Relaxed structures from a DFT study of S at the coincidence interface of Ir(111) with two sheets of graphene

They can include metastable forms and reference structures, such as a clean host or a free molecule. Learned potentials proposed many of the starting structures, and made any amorphous part.

A periodic cell (Ir107S), relaxed in r2SCAN+rVV10:
108
Lattice="11.4992 0 0 0 11.4992 0 0 0 11.4992" pbc="T T T"
Ir 3.846 0.017 0
Ir 1.913 1.918 -0.001
Ir 9.578 1.93 0
Ir 0.004 3.841 -0.001
Ir 7.662 3.807 0
Ir 1.912 5.728 -0.001
Ir 5.746 5.749 -0.001
Ir 9.578 5.749 -0.001
Ir 0.01 7.65 0
Ir 3.814 7.651 -0.001
Ir 5.722 9.581 -0.001
Ir 9.601 9.581 0
Ir 1.912 0.002 1.915
Ir 5.723 0.033 1.939
Ir 9.601 0.032 1.938
Ir 3.828 1.919 1.917
Ir 7.661 1.929 1.915
Ir 11.496 1.919 1.918
Ir 1.913 3.834 1.924
Ir 5.744 3.83 1.916
Ir 9.578 3.83 1.916
Ir 7.662 5.75 1.916
Ir 3.829 5.751 1.918
Ir 11.495 5.752 1.919
Ir 1.912 7.669 1.917
Ir 5.738 7.653 1.923
Ir 9.586 7.653 1.924
Ir 3.828 9.581 1.912
Ir 7.662 9.58 1.937
Ir 11.495 9.581 1.912
Ir 7.662 0.017 3.817
Ir 1.912 1.921 3.836
Ir 5.744 1.92 3.833
Ir 9.58 1.918 3.832
Ir 3.828 3.834 3.833
Ir 7.662 3.84 3.841
Ir 11.495 3.832 3.832
Ir 1.912 5.752 3.834
Ir 5.742 5.751 3.832
Ir 9.582 5.751 3.833
Ir 7.662 7.65 3.846
Ir 3.827 7.668 3.833
Ir 11.497 7.668 3.834
Ir 1.912 9.581 3.828
Ir 5.749 9.581 3.832
Ir 9.574 9.581 3.832
Ir 0.007 11.497 3.843
Ir 3.819 11.497 3.843
Ir 5.746 0.002 5.749
Ir 9.578 0.002 5.749
Ir -0.001 1.921 5.749
Ir 3.825 1.921 5.749
Ir 7.663 1.917 5.75
Ir 1.912 3.837 5.749
Ir 5.737 3.834 5.749
Ir 9.587 3.834 5.749
Ir 7.662 5.728 5.748
Ir 3.828 5.752 5.75
Ir 11.496 5.752 5.748
Ir 1.913 7.666 5.749
Ir 5.744 7.668 5.749
Ir 9.579 7.669 5.749
Ir 3.834 9.58 5.749
Ir 7.661 9.586 5.749
Ir 11.49 9.581 5.749
Ir 1.913 11.493 5.749
Ir 7.663 0.017 7.681
Ir 1.912 1.921 7.662
Ir 5.745 1.919 7.665
Ir 9.58 1.919 7.665
Ir 3.828 3.832 7.665
Ir 7.662 3.84 7.657
Ir 11.495 3.834 7.665
Ir 1.913 5.752 7.664
Ir 5.742 5.752 7.665
Ir 9.581 5.751 7.665
Ir 3.828 7.668 7.664
Ir 7.662 7.65 7.65
Ir 11.497 7.667 7.664
Ir 1.913 9.58 7.67
Ir 5.749 9.58 7.665
Ir 9.575 9.579 7.665
Ir 0.006 11.497 7.655
Ir 3.818 11.497 7.655
Ir 1.913 0.002 9.582
Ir 5.722 0.032 9.559
Ir 9.601 0.033 9.56
Ir 3.828 1.919 9.581
Ir 7.662 1.928 9.584
Ir 11.495 1.919 9.58
Ir 1.913 3.835 9.574
Ir 5.745 3.831 9.581
Ir 9.579 3.83 9.582
Ir 7.662 5.749 9.582
Ir 3.829 5.751 9.579
Ir 11.495 5.751 9.579
Ir 1.912 7.669 9.581
Ir 5.738 7.654 9.574
Ir 9.586 7.653 9.574
Ir 3.828 9.58 9.585
Ir 7.662 9.58 9.56
Ir 11.495 9.58 9.586
Ir 11.479 0.017 11.497
Ir 5.747 1.928 11.498
Ir 3.821 3.84 11.498
Ir 7.661 7.643 11.497
Ir 1.912 9.586 11.498
S 7.661 10.905 11.495

A periodic cell (Ir108S), relaxed in r2SCAN+rVV10:
109
Lattice="11.4992 0 0 0 11.4992 0 0 0 11.4992" pbc="T T T"
Ir 7.665 7.668 0
S 1.915 1.918 1.916
Ir 4.074 1.917 1.917
Ir 7.664 1.918 1.916
Ir 11.254 1.918 1.916
Ir 5.777 3.869 1.916
Ir 9.552 3.869 1.916
Ir 1.915 4.076 1.917
Ir 3.866 5.78 1.917
Ir 7.664 5.753 1.916
Ir 11.462 5.78 1.916
Ir 1.915 7.667 1.916
Ir 5.749 7.667 1.916
Ir 9.579 7.667 1.917
Ir 3.866 9.555 1.916
Ir 7.664 9.581 1.916
Ir 11.462 9.554 1.916
Ir 1.914 11.258 1.915
Ir 5.776 11.465 1.916
Ir 9.551 11.466 1.917
Ir 7.664 3.843 3.842
Ir 5.756 5.759 3.836
Ir 9.572 5.759 3.837
Ir 3.84 7.667 3.842
Ir 7.664 7.667 3.832
Ir 11.489 7.668 3.841
Ir 5.756 9.575 3.837
Ir 9.572 9.575 3.836
Ir 7.664 11.492 3.842
Ir 5.778 1.917 3.868
Ir 9.552 1.918 3.868
Ir 3.852 3.854 3.852
Ir 11.477 3.855 3.853
Ir 1.915 5.78 3.868
Ir 1.914 9.555 3.867
Ir 3.85 11.48 3.853
Ir 11.477 11.48 3.852
Ir 1.916 1.918 4.074
Ir 3.866 1.917 5.779
Ir 7.664 1.918 5.752
Ir 11.463 1.918 5.778
Ir 5.757 3.837 5.758
Ir 9.572 3.838 5.758
Ir 1.915 3.869 5.779
Ir 3.834 5.759 5.758
Ir 7.664 5.753 5.751
Ir 11.492 5.76 5.759
Ir 1.914 7.667 5.752
Ir 5.75 7.667 5.752
Ir 9.578 7.667 5.752
Ir 3.835 9.575 5.759
Ir 7.664 9.581 5.751
Ir 11.494 9.575 5.758
Ir 1.914 11.466 5.778
Ir 5.755 11.498 5.758
Ir 9.572 11.496 5.758
Ir 7.664 0.001 7.666
Ir 1.915 1.918 7.666
Ir 5.75 1.918 7.666
Ir 9.579 1.917 7.665
Ir 3.84 3.842 7.666
Ir 7.664 3.835 7.666
Ir 11.489 3.842 7.666
Ir 1.915 5.753 7.665
Ir 5.75 5.753 7.666
Ir 9.579 5.753 7.666
Ir 3.831 7.666 7.665
Ir 7.664 7.667 7.666
Ir 11.497 7.668 7.666
Ir 1.914 9.581 7.666
Ir 5.75 9.581 7.665
Ir 9.579 9.582 7.665
Ir 3.84 11.492 7.666
Ir 11.488 11.492 7.666
Ir 3.865 1.918 9.554
Ir 7.664 1.918 9.579
Ir 11.462 1.918 9.553
Ir 5.756 3.838 9.574
Ir 9.573 3.837 9.574
Ir 1.915 3.868 9.553
Ir 3.835 5.76 9.574
Ir 7.664 5.753 9.58
Ir 11.494 5.759 9.573
Ir 1.915 7.667 9.58
Ir 5.751 7.667 9.579
Ir 9.578 7.668 9.58
Ir 3.836 9.574 9.573
Ir 7.664 9.581 9.58
Ir 11.494 9.576 9.574
Ir 1.914 11.465 9.553
Ir 5.756 11.496 9.573
Ir 9.571 11.497 9.573
Ir 1.913 1.917 11.257
Ir 5.777 1.917 11.464
Ir 9.551 1.918 11.464
Ir 7.664 3.843 11.49
Ir 3.851 3.854 11.479
Ir 11.478 3.855 11.479
Ir 1.915 5.78 11.464
Ir 5.756 5.76 11.495
Ir 9.572 5.759 11.495
Ir 3.839 7.667 11.49
Ir 11.488 7.667 11.49
Ir 1.914 9.555 11.463
Ir 5.756 9.575 11.495
Ir 9.572 9.576 11.496
Ir 3.851 11.479 11.479
Ir 7.664 11.491 11.489
Ir 11.477 11.48 11.479

A periodic cell (Ir107S), relaxed in r2SCAN+rVV10:
108
Lattice="11.4992 0 0 0 11.4992 0 0 0 11.4992" pbc="T T T"
Ir 1.928 5.737 0.002
Ir 0.013 7.652 -0.001
S 7.983 11.192 0.328
Ir 1.914 0.004 1.912
Ir 5.722 0.021 1.922
Ir 9.601 0.034 1.934
Ir 0.002 1.919 1.919
Ir 3.832 1.918 1.913
Ir 7.644 1.943 1.92
Ir 1.912 3.834 1.919
Ir 5.747 3.833 1.914
Ir 9.579 3.834 1.914
Ir 3.832 5.754 1.919
Ir 7.662 5.752 1.912
Ir 11.492 5.755 1.915
Ir 1.91 7.672 1.914
Ir 5.747 7.664 1.918
Ir 9.584 7.658 1.919
Ir 0.007 9.581 1.918
Ir 3.831 9.585 1.915
Ir 7.632 9.566 1.93
Ir 0.015 0.001 3.849
Ir 3.822 0.001 3.84
Ir 7.652 0.013 3.828
Ir 1.914 1.921 3.833
Ir 5.741 1.925 3.835
Ir 9.585 1.918 3.835
Ir 3.829 3.837 3.829
Ir 7.664 3.843 3.841
Ir 11.496 3.835 3.831
Ir 1.913 5.752 3.832
Ir 5.744 5.752 3.832
Ir 9.581 5.754 3.828
Ir 3.83 7.667 3.831
Ir 7.664 7.651 3.848
Ir 11.498 7.668 3.832
Ir 1.911 9.585 3.828
Ir 5.746 9.58 3.834
Ir 9.583 9.581 3.841
Ir 5.746 0.003 5.747
Ir 9.577 0.004 5.747
Ir 3.828 1.925 5.747
Ir 7.663 1.919 5.747
Ir 11.498 1.921 5.748
Ir 1.912 3.837 5.746
Ir 5.741 3.838 5.747
Ir 9.585 3.833 5.745
Ir 3.828 5.753 5.747
Ir 11.496 5.752 5.746
Ir 1.913 7.668 5.747
Ir 5.745 7.667 5.747
Ir 9.58 7.672 5.745
Ir 3.832 9.579 5.745
Ir 7.661 9.587 5.747
Ir 11.493 9.585 5.745
Ir 7.667 5.737 5.761
Ir 1.928 11.497 5.761
Ir 0.006 0.001 7.655
Ir 3.824 0.002 7.657
Ir 7.657 0.009 7.686
Ir 1.914 1.925 7.661
Ir 5.746 1.919 7.665
Ir 9.579 1.918 7.665
Ir 3.831 3.834 7.664
Ir 7.664 3.842 7.658
Ir 11.494 3.837 7.663
Ir 1.913 5.753 7.661
Ir 5.741 5.752 7.661
Ir 9.585 5.755 7.666
Ir 3.829 7.67 7.662
Ir 7.664 7.66 7.655
Ir 11.497 7.666 7.663
Ir 1.911 9.579 7.666
Ir 5.747 9.585 7.665
Ir 9.58 9.585 7.666
Ir 1.913 0.003 9.58
Ir 5.739 0.011 9.572
Ir 9.588 0.021 9.554
Ir 0.002 1.924 9.575
Ir 3.831 1.919 9.579
Ir 7.652 1.925 9.575
Ir 1.914 3.838 9.574
Ir 5.745 3.835 9.578
Ir 9.579 3.834 9.581
Ir 3.828 5.752 9.574
Ir 7.662 5.752 9.579
Ir 11.497 5.752 9.579
Ir 1.913 7.668 9.578
Ir 5.742 7.665 9.575
Ir 9.584 7.665 9.581
Ir 0 9.581 9.581
Ir 3.831 9.585 9.58
Ir 7.644 9.578 9.555
Ir 3.852 0.009 11.491
Ir 11.494 0.013 11.484
Ir 1.913 1.92 11.496
Ir 5.74 1.925 11.485
Ir 9.588 1.945 11.478
Ir 0.007 3.844 11.498
Ir 3.825 3.841 11.497
Ir 7.657 3.813 11.491
Ir 5.746 5.752 11.496
Ir 9.577 5.752 11.496
Ir 3.822 7.659 11.497
Ir 7.651 7.67 11.484
Ir 1.914 9.586 11.495
Ir 5.72 9.578 11.477
Ir 9.595 9.568 11.466

A periodic cell (C64Ir78S), relaxed in r2SCAN+rVV10 with the first 45 atoms held:
143
Lattice="9.4881 2.3477 0 -6.7772 7.0431 0 0 0 21.2201" pbc="T T T"
C 3.05 2.923 15.639
C 5.421 3.511 15.639
C 4.066 3.901 15.63
C 3.727 5.27 15.639
C 1.017 0.967 15.684
C 3.389 1.554 15.655
C 5.76 2.142 15.655
C 0.678 2.336 15.676
C -0.678 2.728 15.681
C 8.132 2.728 15.684
C 1.695 3.314 15.655
C -1.017 4.097 15.677
C 7.792 4.097 15.676
C -2.373 4.488 15.678
C 6.437 4.489 15.655
C 1.356 4.683 15.658
C 0 5.075 15.678
C 2.372 5.661 15.655
C -2.712 5.858 15.677
C 6.098 5.858 15.658
C -4.067 6.249 15.681
C 4.743 6.248 15.655
C -0.339 6.445 15.677
C -1.695 6.837 15.678
C 2.033 7.031 15.676
C 0.677 7.423 15.681
C -4.405 7.619 15.676
C 4.404 7.618 15.676
C 3.049 8.009 15.684
C -2.033 8.207 15.658
C 0.338 8.793 15.676
C 2.71 9.379 15.696
Ir -1.356 2.334 19.129
Ir 1.353 2.339 19.13
Ir 4.063 2.337 19.133
Ir 6.775 2.333 19.13
Ir -2.71 4.682 19.129
Ir 0 4.686 19.129
Ir 2.712 4.686 19.133
Ir 5.422 4.681 19.133
Ir -4.069 7.033 19.129
Ir -1.358 7.031 19.129
Ir 1.357 7.033 19.129
Ir 4.069 7.032 19.13
Ir 2.71 9.379 19.128
Ir -0.001 1.555 0.07
Ir 2.709 1.555 0.069
Ir 5.42 1.554 0.07
Ir -1.356 3.902 0.07
Ir 1.353 3.903 0.07
Ir 4.065 3.903 0.071
Ir 6.777 3.901 0.069
Ir -2.712 6.25 0.07
Ir -5.423 6.25 0.069
Ir -0.001 6.251 0.07
Ir 2.71 6.252 0.069
Ir 5.422 6.251 0.07
Ir 1.355 8.598 0.07
Ir 1.354 0.771 2.261
Ir -2.713 3.118 2.26
Ir 0 3.119 2.26
Ir 2.711 3.12 2.261
Ir 5.42 3.121 2.261
Ir 8.133 3.119 2.261
Ir -4.068 5.467 2.26
Ir -1.356 5.467 2.262
Ir 1.357 5.467 2.26
Ir 4.065 5.466 2.261
Ir -2.712 7.817 2.26
Ir 0 7.816 2.26
Ir 2.71 7.815 2.261
Ir -1.348 2.338 4.472
Ir 1.356 2.334 4.478
Ir 4.067 2.327 4.477
Ir 6.777 2.336 4.478
Ir -2.708 4.688 4.476
Ir -0.007 4.683 4.476
Ir 2.703 4.686 4.476
Ir 5.428 4.688 4.476
Ir -4.069 7.023 4.473
Ir -1.353 7.026 4.476
Ir 1.349 7.036 4.473
Ir 4.065 7.03 4.479
Ir 2.71 9.379 4.482
Ir 4.065 3.9 6.641
Ir 2.719 1.546 6.664
Ir 0.004 1.552 6.67
Ir 5.416 1.553 6.668
Ir -1.355 3.898 6.672
Ir 1.359 3.905 6.666
Ir 6.778 3.911 6.663
Ir -5.425 6.244 6.671
Ir -2.712 6.249 6.672
Ir 0.002 6.248 6.672
Ir 2.701 6.243 6.664
Ir 5.424 6.242 6.667
Ir 1.353 8.6 6.67
Ir 1.349 0.752 8.843
Ir -2.684 3.144 8.835
Ir -0.014 3.114 8.845
Ir 2.61 3.05 8.85
Ir 5.53 3.066 8.85
Ir 8.151 3.125 8.841
Ir -4.063 5.479 8.846
Ir -1.356 5.465 8.848
Ir 1.318 5.475 8.835
Ir 4.058 5.587 8.848
Ir -2.703 7.777 8.835
Ir 0.009 7.804 8.845
Ir 2.695 7.827 8.842
S 4.066 3.902 10.274
C 0.017 0.013 12.442
C -0.321 1.382 12.443
C -0.999 4.12 12.416
C -1.338 5.491 12.401
C -2.694 5.883 12.415
C -0.321 6.47 12.417
C -5.404 6.665 12.441
C 1.712 8.426 12.441
C 2.389 0.6 12.475
C 4.761 1.187 12.521
C -1.677 1.773 12.472
C 7.134 1.774 12.473
C 2.05 1.969 12.54
C 0.695 2.36 12.475
C -2.016 3.142 12.457
C 6.795 3.143 12.534
C -3.372 3.534 12.515
C 0.357 3.73 12.46
C 1.374 4.708 12.52
C -3.71 4.904 12.455
C -5.066 5.295 12.469
C 1.035 6.078 12.459
C 3.406 6.665 12.533
C 2.051 7.056 12.472
C -3.033 7.252 12.46
C -0.66 7.839 12.458
C 4.424 2.55 12.665
C 3.062 2.943 12.672
C 5.445 3.533 12.666
C 2.723 4.319 12.664
C 5.105 4.908 12.658
C 3.743 5.301 12.664

A periodic cell (C64Ir78S), relaxed in r2SCAN+rVV10 with the first 45 atoms held:
143
Lattice="9.4881 2.3477 0 -6.7772 7.0431 0 0 0 21.2201" pbc="T T T"
C 3.05 2.923 15.639
C 5.421 3.511 15.639
C 4.066 3.901 15.63
C 3.727 5.27 15.639
C 1.017 0.967 15.684
C 3.389 1.554 15.655
C 5.76 2.142 15.655
C 0.678 2.336 15.676
C -0.678 2.728 15.681
C 8.132 2.728 15.684
C 1.695 3.314 15.655
C -1.017 4.097 15.677
C 7.792 4.097 15.676
C -2.373 4.488 15.678
C 6.437 4.489 15.655
C 1.356 4.683 15.658
C 0 5.075 15.678
C 2.372 5.661 15.655
C -2.712 5.858 15.677
C 6.098 5.858 15.658
C -4.067 6.249 15.681
C 4.743 6.248 15.655
C -0.339 6.445 15.677
C -1.695 6.837 15.678
C 2.033 7.031 15.676
C 0.677 7.423 15.681
C -4.405 7.619 15.676
C 4.404 7.618 15.676
C 3.049 8.009 15.684
C -2.033 8.207 15.658
C 0.338 8.793 15.676
C 2.71 9.379 15.696
Ir -1.356 2.334 19.129
Ir 1.353 2.339 19.13
Ir 4.063 2.337 19.133
Ir 6.775 2.333 19.13
Ir -2.71 4.682 19.129
Ir 0 4.686 19.129
Ir 2.712 4.686 19.133
Ir 5.422 4.681 19.133
Ir -4.069 7.033 19.129
Ir -1.358 7.031 19.129
Ir 1.357 7.033 19.129
Ir 4.069 7.032 19.13
Ir 2.71 9.379 19.128
Ir 0.001 1.555 0.07
Ir 2.712 1.555 0.07
Ir 5.424 1.554 0.069
Ir -1.354 3.902 0.07
Ir 1.357 3.903 0.069
Ir 4.069 3.903 0.072
Ir 6.78 3.902 0.071
Ir -2.71 6.25 0.069
Ir -5.421 6.251 0.069
Ir 0.002 6.251 0.069
Ir 2.713 6.252 0.069
Ir 5.425 6.251 0.071
Ir 1.358 8.599 0.07
Ir 1.361 0.772 2.262
Ir -2.706 3.119 2.262
Ir 0.007 3.119 2.261
Ir 2.715 3.118 2.261
Ir 5.424 3.118 2.261
Ir 8.139 3.119 2.26
Ir -4.063 5.47 2.261
Ir -1.351 5.469 2.259
Ir 1.36 5.468 2.26
Ir 4.07 5.468 2.261
Ir -2.708 7.816 2.261
Ir 0.005 7.815 2.261
Ir 2.715 7.815 2.261
Ir -1.355 2.336 4.476
Ir 1.355 2.339 4.477
Ir 4.079 2.341 4.477
Ir 6.792 2.338 4.472
Ir -2.701 4.679 4.476
Ir 0.001 4.689 4.472
Ir 2.716 4.683 4.479
Ir 5.431 4.689 4.477
Ir -4.059 7.023 4.478
Ir -1.348 7.032 4.478
Ir 1.363 7.031 4.481
Ir 4.071 7.024 4.474
Ir 2.719 9.377 4.479
Ir 2.718 1.554 6.641
Ir 0.014 1.557 6.669
Ir 5.433 1.565 6.662
Ir -1.343 3.9 6.671
Ir 1.354 3.897 6.665
Ir 4.077 3.896 6.668
Ir 6.787 3.899 6.668
Ir -5.405 6.244 6.669
Ir -2.707 6.247 6.666
Ir 2.717 6.245 6.671
Ir 0.008 6.253 6.67
Ir 5.429 6.25 6.671
Ir 1.369 8.595 6.669
Ir -2.7 3.119 8.846
Ir -0.025 3.128 8.833
Ir 5.46 3.146 8.833
Ir 8.13 3.117 8.843
Ir -4.048 5.429 8.836
Ir -1.334 5.453 8.847
Ir 1.351 5.482 8.845
Ir 4.081 5.482 8.846
Ir -2.582 7.756 8.84
Ir 0.031 7.822 8.842
Ir 2.714 7.799 8.843
Ir 1.273 0.708 8.86
Ir 2.713 3.24 8.85
S 2.751 1.553 10.271
C 7.037 1.757 12.439
C -2.111 3.126 12.406
C 6.699 3.126 12.431
C -1.094 4.105 12.42
C 7.717 4.104 12.427
C 5.005 4.887 12.431
C 3.649 5.278 12.448
C -1.434 5.476 12.434
C 6.021 5.866 12.405
C 0.939 6.062 12.417
C -0.418 6.453 12.435
C 3.311 6.649 12.433
C 1.956 7.04 12.427
C 1.617 8.41 12.441
C -0.417 1.365 12.509
C 9.41 2.344 12.517
C 5.342 3.517 12.467
C 0.261 3.714 12.484
C 2.633 4.301 12.53
C 1.278 4.692 12.474
C -3.806 4.888 12.461
C -2.79 5.867 12.509
C 4.327 7.628 12.488
C -0.758 7.823 12.473
C 4.667 1.169 12.597
C 0.598 2.345 12.587
C 4.328 2.542 12.601
C -5.5 6.647 12.589
C -3.127 7.23 12.649
C 2.29 0.577 12.726
C 1.948 1.957 12.734
C 2.97 2.938 12.673

A periodic cell (C64Ir78S), relaxed in r2SCAN+rVV10 with the first 45 atoms held:
143
Lattice="9.4881 2.3477 0 -6.7772 7.0431 0 0 0 21.2201" pbc="T T T"
C 3.05 2.923 15.639
C 5.421 3.511 15.639
C 4.066 3.901 15.63
C 3.727 5.27 15.639
C 1.017 0.967 15.684
C 3.389 1.554 15.655
C 5.76 2.142 15.655
C 0.678 2.336 15.676
C -0.678 2.728 15.681
C 8.132 2.728 15.684
C 1.695 3.314 15.655
C -1.017 4.097 15.677
C 7.792 4.097 15.676
C -2.373 4.488 15.678
C 6.437 4.489 15.655
C 1.356 4.683 15.658
C 0 5.075 15.678
C 2.372 5.661 15.655
C -2.712 5.858 15.677
C 6.098 5.858 15.658
C -4.067 6.249 15.681
C 4.743 6.248 15.655
C -0.339 6.445 15.677
C -1.695 6.837 15.678
C 2.033 7.031 15.676
C 0.677 7.423 15.681
C -4.405 7.619 15.676
C 4.404 7.618 15.676
C 3.049 8.009 15.684
C -2.033 8.207 15.658
C 0.338 8.793 15.676
C 2.71 9.379 15.696
Ir -1.356 2.334 19.129
Ir 1.353 2.339 19.13
Ir 4.063 2.337 19.133
Ir 6.775 2.333 19.13
Ir -2.71 4.682 19.129
Ir 0 4.686 19.129
Ir 2.712 4.686 19.133
Ir 5.422 4.681 19.133
Ir -4.069 7.033 19.129
Ir -1.358 7.031 19.129
Ir 1.357 7.033 19.129
Ir 4.069 7.032 19.13
Ir 2.71 9.379 19.128
Ir 0.001 1.555 0.071
Ir 2.709 1.556 0.072
Ir 5.421 1.556 0.071
Ir -1.355 3.902 0.069
Ir 1.355 3.903 0.072
Ir 4.066 3.903 0.072
Ir 6.778 3.902 0.07
Ir -5.422 6.251 0.07
Ir -2.712 6.251 0.068
Ir 0 6.252 0.068
Ir 2.71 6.251 0.071
Ir 5.422 6.251 0.069
Ir 1.356 8.599 0.07
Ir 1.354 0.771 2.262
Ir -2.71 3.121 2.261
Ir 0 3.12 2.261
Ir 2.712 3.12 2.261
Ir 5.426 3.12 2.262
Ir 8.133 3.119 2.262
Ir -4.065 5.468 2.261
Ir -1.355 5.468 2.26
Ir 1.356 5.471 2.261
Ir 4.067 5.47 2.26
Ir -2.709 7.815 2.26
Ir 0.002 7.816 2.262
Ir 2.71 7.817 2.262
Ir -1.355 2.336 4.481
Ir 1.36 2.342 4.478
Ir 4.062 2.336 4.477
Ir 6.771 2.34 4.478
Ir -2.709 4.684 4.481
Ir -0.001 4.677 4.473
Ir 2.716 4.679 4.477
Ir 5.418 4.69 4.473
Ir -6.769 7.037 4.479
Ir -4.057 7.034 4.473
Ir -1.353 7.03 4.479
Ir 1.358 7.024 4.479
Ir 4.069 7.033 4.479
Ir 1.358 8.597 6.642
Ir 0.005 1.55 6.67
Ir 2.714 1.552 6.669
Ir 5.428 1.557 6.671
Ir -1.356 3.899 6.671
Ir 1.358 3.904 6.669
Ir 4.072 3.902 6.669
Ir 6.77 3.897 6.669
Ir -2.704 6.248 6.671
Ir 0.011 6.243 6.667
Ir -5.418 6.26 6.667
Ir 2.709 6.25 6.67
Ir 5.423 6.254 6.669
Ir 1.386 0.798 8.834
Ir -2.723 3.137 8.846
Ir 0.013 3.138 8.846
Ir 2.715 3.119 8.846
Ir 5.388 3.129 8.837
Ir -1.36 5.449 8.847
Ir 1.368 5.431 8.835
Ir -4.043 5.471 8.845
Ir 4.08 5.454 8.846
Ir -2.725 7.811 8.846
Ir 8.129 3.248 8.85
Ir -0.099 7.746 8.854
Ir 2.826 7.761 8.852
S 1.361 8.605 10.264
C 2.338 0.595 12.449
C 1.999 1.964 12.427
C 4.373 2.551 12.439
C 3.017 2.943 12.392
C -2.065 3.135 12.426
C 0.306 3.725 12.412
C -1.049 4.116 12.408
C 2.678 4.313 12.409
C 1.323 4.706 12.431
C -3.761 4.899 12.408
C 5.051 4.899 12.411
C 3.694 5.292 12.425
C -1.386 5.488 12.418
C -2.744 5.878 12.41
C 6.067 5.876 12.405
C -3.082 7.247 12.422
C 4.713 1.182 12.472
C 0.644 2.353 12.454
C 5.39 3.528 12.464
C 7.761 4.115 12.54
C 0.985 6.074 12.539
C -0.372 6.465 12.525
C -5.455 6.66 12.544
C 3.356 6.66 12.526
C 4.373 7.638 12.496
C -0.37 1.377 12.571
C 6.743 3.138 12.595
C -0.713 7.835 12.592
C 7.075 1.77 12.727
C 9.461 2.357 12.678
C 2.004 7.047 12.655
C 1.665 8.418 12.774

A periodic cell (C64Ir78S), relaxed in r2SCAN+rVV10 with the first 45 atoms held:
143
Lattice="9.4881 2.3477 0 -6.7772 7.0431 0 0 0 21.2201" pbc="T T T"
C 3.05 2.923 15.639
C 5.421 3.511 15.639
C 4.066 3.901 15.63
C 3.727 5.27 15.639
C 1.017 0.967 15.684
C 3.389 1.554 15.655
C 5.76 2.142 15.655
C 0.678 2.336 15.676
C -0.678 2.728 15.681
C 8.132 2.728 15.684
C 1.695 3.314 15.655
C -1.017 4.097 15.677
C 7.792 4.097 15.676
C -2.373 4.488 15.678
C 6.437 4.489 15.655
C 1.356 4.683 15.658
C 0 5.075 15.678
C 2.372 5.661 15.655
C -2.712 5.858 15.677
C 6.098 5.858 15.658
C -4.067 6.249 15.681
C 4.743 6.248 15.655
C -0.339 6.445 15.677
C -1.695 6.837 15.678
C 2.033 7.031 15.676
C 0.677 7.423 15.681
C -4.405 7.619 15.676
C 4.404 7.618 15.676
C 3.049 8.009 15.684
C -2.033 8.207 15.658
C 0.338 8.793 15.676
C 2.71 9.379 15.696
Ir -1.356 2.334 19.129
Ir 1.353 2.339 19.13
Ir 4.063 2.337 19.133
Ir 6.775 2.333 19.13
Ir -2.71 4.682 19.129
Ir 0 4.686 19.129
Ir 2.712 4.686 19.133
Ir 5.422 4.681 19.133
Ir -4.069 7.033 19.129
Ir -1.358 7.031 19.129
Ir 1.357 7.033 19.129
Ir 4.069 7.032 19.13
Ir 2.71 9.379 19.128
Ir 0.001 1.557 0.071
Ir 2.71 1.558 0.071
Ir 5.423 1.557 0.07
Ir -1.353 3.904 0.071
Ir 1.356 3.905 0.071
Ir 4.068 3.905 0.07
Ir 6.78 3.905 0.071
Ir -5.421 6.253 0.07
Ir -2.711 6.253 0.068
Ir 0.001 6.253 0.069
Ir 2.712 6.254 0.07
Ir 5.424 6.253 0.069
Ir 1.357 8.6 0.07
Ir 1.36 0.775 2.261
Ir -2.708 3.124 2.261
Ir 0.004 3.123 2.262
Ir 2.717 3.123 2.261
Ir 5.425 3.122 2.261
Ir 8.134 3.122 2.262
Ir -4.063 5.471 2.261
Ir -1.353 5.474 2.26
Ir 1.359 5.473 2.26
Ir 4.069 5.472 2.261
Ir -2.706 7.819 2.261
Ir 0.002 7.82 2.261
Ir 2.715 7.819 2.262
Ir -1.347 2.347 4.478
Ir 1.355 2.34 4.478
Ir 4.064 2.344 4.477
Ir 6.789 2.346 4.478
Ir -2.708 4.681 4.474
Ir 0.008 4.683 4.476
Ir 2.71 4.694 4.472
Ir 5.426 4.689 4.479
Ir -6.764 7.039 4.473
Ir -4.06 7.035 4.479
Ir -1.349 7.028 4.478
Ir 1.361 7.037 4.479
Ir 4.072 7.037 4.482
Ir 5.428 1.559 6.642
Ir 0.009 1.558 6.671
Ir 2.724 1.563 6.671
Ir -1.349 3.911 6.673
Ir 1.366 3.908 6.671
Ir 4.062 3.903 6.664
Ir 6.789 3.904 6.665
Ir -5.41 6.254 6.671
Ir -2.696 6.252 6.669
Ir 0.002 6.255 6.667
Ir 2.716 6.259 6.67
Ir 5.426 6.253 6.673
Ir 1.364 8.614 6.665
Ir 1.351 0.774 8.845
Ir -2.694 3.144 8.848
Ir 0.01 3.127 8.847
Ir 2.683 3.136 8.834
Ir 8.17 3.155 8.833
Ir 5.424 3.26 8.841
Ir -1.337 5.439 8.837
Ir -4.065 5.459 8.846
Ir 1.373 5.464 8.846
Ir 4.058 5.491 8.845
Ir 0.119 7.77 8.848
Ir 2.738 7.829 8.842
Ir -2.794 7.76 8.863
S 5.452 1.59 10.272
C -0.416 1.262 12.45
C 0.601 2.241 12.421
C -2.11 3.023 12.425
C 0.262 3.611 12.406
C -1.094 4.003 12.417
C 2.635 4.198 12.442
C 1.279 4.59 12.416
C -3.803 4.786 12.428
C 3.652 5.176 12.436
C 6.023 5.762 12.428
C -5.498 6.546 12.449
C 3.312 6.547 12.421
C 4.329 7.525 12.43
C 1.956 1.85 12.48
C 2.973 2.828 12.521
C 7.716 4 12.477
C 5.007 4.783 12.477
C -1.432 5.372 12.489
C -2.788 5.764 12.505
C 0.94 5.96 12.472
C 1.957 6.938 12.472
C -4.482 7.524 12.505
C 1.617 8.306 12.528
C 2.633 9.285 12.467
C 6.702 3.025 12.604
C 5.343 3.418 12.61
C -0.415 6.35 12.569
C -3.128 7.131 12.595
C 4.323 2.44 12.667
C -0.751 7.712 12.719
C -2.117 8.106 12.735
C 0.267 8.696 12.657
